Relaxed structures: amorphous Ge14Si12Ga10Se64

A learned potential made each cell by melting and quenching, and DFT then relaxed it at 0 K.

A cell of the glass, with its volume free (10 Ga, 14 Ge, 64 Se and 12 Si atoms), relaxed in r2SCAN+rVV10:
100
Lattice="14.3044 0 0 0 14.3044 0 0 0 14.3044" pbc="T T T"
Se 14.077 12.408 0.285
Se 4.154 2.718 0.366
Se 9.256 8.011 0.392
Si 13.743 4.477 0.656
Se 1.492 5.604 0.664
Ga 12.889 10.402 0.862
Ga 10.633 6.173 1.075
Se 14.268 8.532 1.289
Se 10.83 0.79 1.537
Se 9.201 4.335 1.497
Se 3.042 11.649 1.646
Se 4.916 6 2.24
Se 11.048 11.003 2.216
Ge 10.852 2.998 2.428
Si 4.356 3.712 2.371
Ge 9.932 8.964 2.417
Se 13.002 4.012 2.768
Se 11.21 7.172 3.406
Se 2.951 8.782 3.439
Ge 2.877 13.162 3.42
Se 2.345 3.56 3.473
Ga 13.446 8.219 3.468
Se 4.703 0.264 3.72
Se 6.136 3.147 3.707
Se 1.045 0.241 3.801
Ge 10.379 0.312 3.821
Se 8.183 9.718 3.883
Se 8.163 13.686 3.863
Ge 2.793 6.169 3.989
Ge 4.899 10.351 4.089
Si 5.879 5.366 4.282
Se 10.363 2.511 4.711
Se 12.031 13.204 4.693
Ga 2.901 1.517 4.772
Se 0.2 6.34 4.822
Se 13.696 10.2 4.823
Se 7.95 6.05 4.87
Ge 1.654 9.773 5.2
Se 3.114 11.684 5.462
Si 7.864 8.245 5.579
Se 4.352 5.87 5.871
Si 7.999 13.706 6.136
Se 5.789 9.044 6.318
Se 13.92 2.242 6.418
Ga 12.766 14.272 6.681
Se 9.575 12.202 6.837
Se 8.036 1.521 6.928
Si 0.53 7.015 6.991
Se 5.921 13.078 7.047
Se 3.292 1.733 7.108
Se 2.086 8.656 7.244
Se 9.313 8.403 7.293
Se 0.512 13.059 7.263
Se 10.683 4.467 7.507
Ge 1.189 0.95 7.788
Se 1.352 5.139 8.04
Ge 6.345 10.796 8.003
Ga 12.181 2.71 8.058
Se 12.931 7.372 8.206
Se 7.252 5.198 8.415
Se 11.42 0.548 8.541
Ga 6.889 0.623 8.795
Ge 8.592 11.573 8.887
Ga 8.423 7.13 9.223
Se 4.493 10.044 9.184
Si 14.075 5.883 9.514
Se 4.113 6.263 9.586
Si 10.68 4.649 9.765
Se 3.8 13.467 9.802
Se 10.245 10.304 9.983
Se 0.79 1.38 10.091
Se 5.727 2.096 10.226
Se 12.905 3.981 10.284
Se 8.239 13.521 10.28
Ge 7.332 3.852 10.351
Se 10.358 6.684 10.61
Se 9.515 2.948 10.778
Se 0.454 11.782 10.801
Se 7.227 8.501 10.858
Ga 4.814 11.571 10.994
Ge 1.83 13.747 11.002
Se 0.654 7.097 11.245
Ge 5.641 6.827 11.331
Si 2.745 6.15 11.414
Se 2.685 3.897 11.71
Si 10.395 11.325 12.047
Se 11.48 13.335 12.004
Ga 6.828 12.322 12.115
Se 6.776 5.006 12.343
Si 13.284 12.018 12.53
Se 12.192 9.93 12.683
Se 3.442 10.766 12.78
Se 3.935 7.351 12.951
Se 2.233 0.151 13.223
Se 8.61 11.265 13.377
Se 12.267 5.621 13.727
Si 2.146 3.677 13.921
Ge 3.812 12.774 13.928
Se 5.976 13.643 14.006
Se 0.194 2.492 14.083

A cell of the glass, with its volume free (10 Ga, 14 Ge, 64 Se and 12 Si atoms), relaxed in r2SCAN+rVV10:
100
Lattice="14.6885 0 0 0 14.6885 0 0 0 14.6885" pbc="T T T"
Ge 10.79 0.289 0.127
Ge 6.855 6.049 0.136
Se 8.132 4.088 0.167
Se 11.684 5.631 0.174
Se 8.085 8.068 0.275
Se 8.223 0.438 0.37
Se 2.985 14.22 0.52
Ge 7.446 13.083 0.936
Ga 4.264 12.144 1.101
Se 2.846 4.107 1.387
Se 8.987 11.426 1.405
Se 14.634 2.035 1.542
Se 3.137 10.158 1.526
Se 12.26 13.543 1.806
Se 10.832 2.238 1.855
Se 6.169 2.231 2.082
Se 0.083 6.508 2.137
Ga 4.462 0.423 2.236
Ge 10.232 6.026 2.24
Se 5.993 6.253 2.348
Ge 4.844 4.23 2.601
Se 11.639 8.297 2.623
Ga 12.815 1.049 2.76
Se 5.748 13.11 2.821
Ge 1.525 2.93 2.981
Ga 10.333 12.662 3.04
Si 13.033 6.734 3.639
Se 2.712 0.924 3.876
Se 11.78 4.948 3.947
Si 10.191 1.46 3.968
Se 8.245 8.937 4.062
Si 1.103 6.427 4.167
Se 3.204 7.309 4.204
Se 8.921 14.316 4.151
Ge 6.809 2.388 4.527
Si 10.451 9.202 4.456
Se 1.421 10.768 4.567
Se 11.294 11.277 4.726
Se 8.949 3.274 4.799
Se 1.218 4.204 4.944
Se 12.187 1.285 5.046
Se 5.026 4.067 5.028
Si 3.076 9.341 5.315
Se 5.051 10.373 5.288
Se 14.209 7.392 5.497
Ga 4.021 1.845 5.72
Se 6.08 0.649 5.872
Se 10.709 8.142 6.46
Ge 8.422 8.923 6.495
Si 1.274 10.901 6.841
Se 8.127 11.111 7.266
Se 2.412 1.78 7.408
Se 2.349 8.94 7.434
Se 13.765 10.735 7.374
Se 6.758 7.732 7.618
Ga 5.957 10.076 7.564
Se 2.24 12.783 7.647
Se 1.154 5.59 8.428
Se 5.113 4.366 8.513
Se 14.455 1.723 9.019
Ge 3.92 2.395 9.08
Se 5.202 0.485 9.496
Se 10.985 1.528 9.566
Ge 3.233 5.404 9.56
Si 13.934 11.016 9.624
Ga 3.056 11.675 9.582
Se 5.231 10.894 9.694
Ge 0.384 3.79 9.803
Se 12.054 9.838 10.077
Se 13.962 13.224 10.08
Se 3.991 7.458 10.366
Se 1.227 10.063 10.457
Se 7.65 3.218 10.678
Ga 12.915 1.994 10.93
Se 2.676 3.455 10.957
Si 9.409 1.809 11.11
Si 6.529 1.301 11.188
Se 8.238 14.521 11.37
Se 13.555 4.296 11.465
Se 8.812 9.979 11.555
Se 2.724 13.269 11.597
Se 9.361 6.228 11.735
Si 10.994 10.549 11.981
Si 13.289 13.242 12.257
Se 11.032 12.787 12.428
Ga 1.58 11.329 12.565
Si 4.09 7.245 12.651
Se 13.648 0.69 12.872
Se 10.646 2.611 12.916
Se 5.205 1.582 13.008
Ge 9.443 8.216 13.009
Se 5.329 5.388 13.122
Se 5.127 9.185 13.081
Ga 4.397 14.055 13.182
Ge 9.962 4.817 13.543
Se 2.095 7.433 13.728
Se 11.521 9.126 13.702
Se 14.241 11.775 13.705
Ge 2.909 9.704 13.886
Se 5.915 12.212 13.895

A cell of the glass, with its volume free (10 Ga, 14 Ge, 64 Se and 12 Si atoms), relaxed in r2SCAN+rVV10:
100
Lattice="14.4749 0 0 0 14.4749 0 0 0 14.4749" pbc="T T T"
Ge 0.126 9.79 0.041
Si 3.708 9.909 0.048
Se 5.387 4.722 0.152
Se 11.433 0.61 0.365
Ge 3.418 3.658 1.029
Se 0.578 11.887 1.046
Se 10.283 4.498 1.074
Se 1.786 5.377 1.084
Se 14.044 8.27 1.762
Se 10.187 7.656 2.158
Se 3.353 9.416 2.248
Se 11.539 11.366 2.205
Ga 6.351 4.142 2.344
Se 8.761 13.856 2.482
Se 7.519 10.129 2.566
Ge 11.99 9.073 2.695
Si 1.9 11.093 2.73
Ge 9.322 11.651 2.986
Se 6.217 6.447 3.121
Si 0.973 4.93 3.177
Se 7.727 2.521 3.282
Se 4.242 3.132 3.255
Ga 9.845 3.569 3.271
Se 13.226 5.413 3.36
Se 2.827 13.027 3.52
Se 0.81 2.654 3.568
Se 11.542 1.947 3.835
Si 13.238 3.336 4.33
Ga 4.298 5.37 4.432
Ga 10.214 7.405 4.531
Se 2.119 6.307 4.556
Se 0.843 10.332 4.606
Ga 7.967 13.982 4.736
Si 7.427 10.025 4.829
Se 12.144 8.721 5.039
Se 5.626 14.197 5.07
Se 9.623 5.126 5.201
Ga 7.308 6.085 5.267
Se 8.977 11.64 5.425
Si 1.768 12.271 5.378
Se 5.402 10.107 5.751
Se 8.372 8.222 5.967
Se 0.261 13.75 6.233
Se 9.246 0.74 6.316
Se 5.43 5.386 6.509
Se 2.376 3.042 6.554
Se 13.042 3.373 6.634
Ga 5.494 12.382 6.556
Se 3.056 11.796 7.284
Se 5.894 2.123 7.519
Si 0.58 4.038 7.484
Ge 13.503 10.96 7.484
Se 0.645 6.371 7.573
Ge 7.585 0.405 7.948
Se 11.412 12.156 7.945
Se 12.205 8.531 8.247
Ga 1.428 13.304 8.261
Se 6.902 12.681 8.467
Ge 3.423 2.798 8.76
Se 13.024 0.845 8.876
Se 8.003 5.263 8.993
Si 13.489 6.768 9.126
Ge 6.965 3.159 9.438
Si 12.532 13.187 9.598
Se 2.504 0.412 9.712
Se 11.973 5.159 9.668
Se 8.637 1.503 9.806
Se 0.826 3.757 9.796
Se 0.017 11.915 9.77
Ge 0.389 1.448 10.216
Se 11.022 8.915 10.248
Ge 7.216 6.42 10.922
Se 4.855 6.839 10.936
Se 0.064 7.711 10.906
Se 4.63 10.675 10.947
Se 7.843 8.706 11.105
Se 5.371 3.244 11.168
Se 11.177 13.288 11.386
Si 5.648 8.822 11.759
Se 5.496 14.224 11.828
Si 12.576 8.363 11.875
Ge 12.413 4.891 12.044
Se 10.856 2.957 12.078
Ge 7.944 13.955 12.104
Ga 12.02 0.729 12.539
Se 14.449 0.744 12.462
Si 5.511 12.103 12.571
Se 8.241 5.49 12.84
Se 0.068 4.603 12.911
Ga 6.873 3.558 12.983
Se 12.796 10.295 13.052
Se 7.644 11.647 13.099
Se 11.606 6.819 13.235
Se 1.987 8.963 13.31
Se 7.855 1.626 14.025
Se 5.572 8.697 14.067
Se 2.666 1.949 14.152
Se 3.983 12.154 14.283
Ge 10.065 2.476 14.382
Ge 0.206 2.568 14.411

A cell of the glass, with its volume free (10 Ga, 14 Ge, 64 Se and 12 Si atoms), relaxed in r2SCAN+rVV10:
100
Lattice="14.3925 0 0 0 14.3925 0 0 0 14.3925" pbc="T T T"
Se 0.396 3.588 0.321
Se 10.263 8.256 0.618
Se 11.893 1.172 0.822
Si 1.231 5.561 0.929
Se 7.211 3.52 1.086
Se 10.992 4.567 1.108
Se 11.454 11.993 1.139
Se 2.738 9.344 1.53
Se 8.41 14.31 1.578
Ga 0.423 8.736 1.748
Se 3.306 5.345 1.995
Si 8.97 4.49 2.189
Se 14.056 6.573 2.221
Ga 10.706 14.023 2.382
Se 4.528 12.572 2.683
Se 0.165 13.941 2.749
Ge 7.643 1.902 2.776
Se 8.31 6.556 2.88
Ge 2.793 10.991 3.132
Se 13.084 2.821 3.36
Se 13.646 9.97 3.653
Se 9.36 3.034 3.931
Ge 0.666 11.961 3.938
Se 5.783 1.077 3.96
Si 13.287 0.773 4.306
Se 10.245 6.58 4.281
Se 11.291 14.048 4.649
Si 5.127 12.055 4.807
Se 5.832 4.729 4.979
Se 1.238 5.119 5.103
Se 4.029 10.003 5.09
Se 7.358 11.944 5.093
Se 10.456 10.225 5.179
Ga 13.827 3.468 5.55
Si 5.592 2.628 5.677
Se 14.013 8.686 5.738
Si 9.595 8.179 5.77
Ga 3.603 4.826 5.985
Se 7.325 8.193 6.054
Se 0.714 12.5 6.166
Se 14.288 1.26 6.282
Se 4.104 13.339 6.461
Se 3.531 2.461 6.554
Se 12.056 4.848 6.615
Ga 1.388 6.948 6.658
Se 3.674 6.97 7.044
Ge 7.334 10.393 6.956
Se 7.236 1.771 7.114
Ga 0.033 10.526 7.331
Ga 3.47 11.06 7.299
Si 10.82 10.132 7.449
Se 10.666 7.857 7.748
Ge 6.116 13.346 8.128
Se 9.025 11.122 8.431
Se 5.562 10.647 8.521
Se 12.456 11.201 8.502
Se 10.918 1.546 8.56
Ga 10.646 3.839 8.626
Ge 13.382 5.228 8.602
Se 0.049 7.327 8.601
Se 0.473 3.44 8.814
Se 8.328 4.98 8.782
Se 1.899 10.195 8.78
Ge 6.832 3.072 9.048
Se 4.686 3.998 9.228
Ga 13.149 1.779 9.424
Se 14.278 14.07 9.634
Se 4.529 0.052 9.706
Se 11.704 5.202 10.24
Se 4.193 7.38 10.767
Se 7.651 12.796 10.911
Se 7.494 2.072 11.12
Ge 5.336 5.329 11.091
Ge 7.781 5.994 11.064
Se 7.897 8.364 11.079
Si 6.185 0.166 11.204
Ge 0.254 0.534 11.785
Se 12.995 2.27 11.904
Se 11.212 10.208 11.977
Se 2.236 1.663 12.135
Ge 5.74 8.52 12.147
Ge 0.807 3.775 12.243
Se 4.752 10.689 12.268
Se 10.54 13.763 12.484
Se 9.091 4.991 12.783
Si 6.504 12.073 12.756
Se 12.579 6.744 12.909
Se 4.586 4.149 12.989
Se 14.324 13.125 13.385
Se 5.541 14.088 13.358
Se 1.902 6.899 13.531
Ga 9.98 11.566 13.486
Si 12.018 8.841 13.614
Ge 9.592 1.311 14.002
Si 10.632 6.257 13.976
Si 12.257 13.606 14.042
Ge 4.006 6.072 14.266
Se 5.88 7.55 14.333
Se 13.893 9.893 14.275
Se 7.802 11.01 14.266

A cell of the glass, with its volume free (10 Ga, 14 Ge, 64 Se and 12 Si atoms), relaxed in r2SCAN+rVV10:
100
Lattice="14.6163 0 0 0 14.6163 0 0 0 14.6163" pbc="T T T"
Se 2.304 0.025 0.072
Se 6.11 12.826 0.201
Si 8.248 13.667 0.331
Si 8.926 1.935 0.373
Se 2.315 11.26 0.399
Se 9.437 11.698 0.393
Se 10.918 2.988 0.736
Ge 7.237 10.828 0.86
Ga 14.582 0.384 0.961
Se 9.086 6.709 1.272
Se 13.9 9.051 1.421
Se 13.491 12.98 1.472
Se 5.097 5.353 1.633
Si 3.545 3.624 1.681
Ge 10.462 4.92 2.045
Se 8.396 0.516 2.087
Ge 0.872 12.083 2.281
Se 4.307 1.718 2.477
Se 0.23 1.982 2.677
Se 12.667 5.529 2.674
Se 2.022 4.704 3.306
Se 0.335 10.015 3.292
Ge 7.154 10.605 3.313
Si 3.954 6.025 3.427
Ga 2.178 0.991 3.541
Se 3.285 8.137 3.605
Se 2.232 13.212 3.845
Se 8.94 12.05 3.948
Se 7.248 8.341 4.149
Se 9.622 4.458 4.209
Se 5.101 11.273 4.288
Si 11.874 4.739 4.65
Ge 5.089 8.99 4.916
Se 5.004 4.939 5.215
Se 12.869 2.831 5.417
Si 2.786 3.987 5.464
Se 2.497 1.845 5.856
Se 13.825 12.369 6.032
Se 11.297 9.793 6.136
Ge 8.424 12.656 6.174
Se 6.884 14.448 6.325
Se 12.257 6.125 6.414
Se 1.932 5.397 7.005
Ga 4.148 6.337 7.144
Se 7.429 10.649 7.138
Si 11.907 11.738 7.11
Se 4.639 8.624 7.192
Se 10.367 13.45 7.205
Si 12.431 4.032 7.304
Ga 9.49 9.292 7.543
Se 4.441 12.105 7.919
Se 8.774 7.09 7.971
Si 14.607 12.144 8.161
Se 10.529 3.336 8.371
Ge 5.888 13.913 8.43
Se 1.215 14.021 8.615
Se 5.336 4.909 8.708
Se 1.507 10.519 8.754
Se 13.994 3.789 8.927
Se 4.674 1.195 9.027
Se 12.688 11.654 9.267
Si 2.657 12.395 9.285
Ge 7.529 10.962 9.564
Si 12.132 2.924 9.948
Se 9.81 10.199 9.898
Se 12.247 7.478 10.034
Ga 9.866 7.621 9.998
Se 7.483 13.281 10.091
Se 12.25 0.692 10.237
Ge 3.294 4.87 10.332
Se 3.107 7.336 10.371
Ge 6.821 5.441 10.636
Se 6.01 9.567 10.646
Se 7.784 3.21 10.737
Ga 3.795 0.509 11.135
Se 1.633 1.687 11.184
Se 3.532 12.671 11.446
Ga 14.069 0.411 11.759
Ge 12.761 6.016 11.787
Se 11.589 3.966 11.906
Se 8.527 6.939 11.935
Se 0.432 5.436 11.963
Si 1.618 7.447 12.129
Se 0.248 9.24 12.125
Se 14.231 12.707 12.143
Se 5.083 5.07 12.346
Ge 7.787 9.504 12.42
Ge 6.328 2.986 12.578
Se 5.124 1.054 13.053
Ga 1.672 12.816 13.215
Se 9.111 0.406 13.291
Ga 1.554 2.024 13.565
Se 13.734 1.783 13.774
Ge 10.111 7.483 13.903
Se 12.33 6.722 14.038
Se 2.752 7.586 14.083
Se 2.44 4.048 14.393
Se 6.466 8.885 14.421
Ga 1.032 9.235 14.414
Se 7.403 3.587 14.609

A cell of the glass, with its volume free (10 Ga, 14 Ge, 64 Se and 12 Si atoms), relaxed in r2SCAN+rVV10:
100
Lattice="14.5224 0 0 0 14.5224 0 0 0 14.5224" pbc="T T T"
Se 10.971 8.629 0.057
Se 6.173 3.384 0.506
Se 1.428 0.275 0.811
Si 0.247 5.531 0.849
Se 7.317 9.153 0.912
Se 6.375 13.969 1.059
Se 9.62 1.647 1.549
Ge 7.223 1.568 1.573
Ge 13.67 0.317 1.818
Se 2.088 4.765 1.913
Se 13.121 6.414 2.148
Ga 1.541 2.484 2.309
Se 8.906 5.782 2.252
Ge 6.84 4.626 2.414
Se 12.76 13.072 2.949
Se 5.087 5.941 3.111
Se 13.836 2.254 3.168
Se 2.103 8.006 3.187
Se 3.509 1.641 3.381
Se 9.974 11.492 3.644
Si 9.41 2.062 3.764
Se 7.101 2.53 3.908
Ge 14.448 7.427 3.854
Se 4.11 10.741 3.991
Se 13.435 9.559 4.14
Ge 9.488 5.511 4.519
Se 6.681 13.204 4.516
Se 7.462 9.14 4.565
Se 1.309 13.434 4.659
Se 10.781 3.584 4.78
Ga 6.017 7.171 4.942
Si 8.854 12.978 4.863
Se 10.836 7.41 5.082
Ge 13.507 14.171 5.074
Si 2.442 0.76 5.2
Ge 2.993 9.05 5.151
Se 9.911 0.48 5.271
Ga 6.008 11.026 5.376
Se 14.439 5.978 5.733
Ge 10.789 10.654 5.865
Se 7.755 5.824 6.181
Se 1.392 2.496 6.319
Ga 8.774 8.162 6.341
Ge 13.98 9.98 6.394
Se 4.236 7.537 6.456
Se 12.804 12.043 6.611
Se 4.05 0.283 6.783
Se 5.032 3.875 6.927
Ge 12.509 6.702 6.885
Se 1.7 9.783 7.03
Se 9.426 12.441 7.062
Si 3.401 2.362 7.406
Se 5.649 11.148 7.735
Se 11.681 4.87 8.035
Se 12.73 8.714 8.064
Ge 7.881 11.063 8.379
Se 8.902 8.92 8.542
Se 13.07 1.588 8.555
Se 9.366 1.618 8.791
Ga 4.922 4.448 9.223
Se 5.847 0.135 9.52
Se 0.347 12.556 9.541
Se 2.93 2.929 9.642
Se 4.662 6.712 9.895
Si 11.302 1.696 10.049
Ge 13.727 0.001 10.202
Se 8.668 12.372 10.165
Ge 7.62 1.389 10.366
Ga 12.091 5.349 10.399
Se 0.04 6.02 10.588
Ga 4.677 1.724 10.869
Se 6.496 3.483 10.903
Se 10.643 7.106 10.983
Se 1.175 9.5 11.142
Se 12.086 10.76 11.146
Se 11.563 14.195 11.119
Si 14.271 11.283 11.364
Se 11.417 3.347 11.571
Se 0.672 1.153 11.705
Se 8.053 9.212 12.029
Si 4.691 6.41 12.143
Ge 14.211 7.925 12.136
Ga 7.728 11.705 12.23
Ga 11.849 8.651 12.31
Se 8.099 0.647 12.62
Ga 1.156 5.167 12.595
Se 5.462 12.244 12.658
Se 3.463 4.59 12.786
Se 4.336 8.532 13.026
Se 4.23 1.141 13.128
Se 6.774 6.051 13.099
Si 6.033 14.316 13.324
Se 0.474 12.185 13.355
Si 6.532 8.266 13.515
Si 0.048 14.436 13.493
Se 13.993 4.037 13.888
Se 9.392 12 13.941
Se 1.172 7.274 14.044
Si 9.12 9.791 14.097
Se 12.51 0.483 14.28
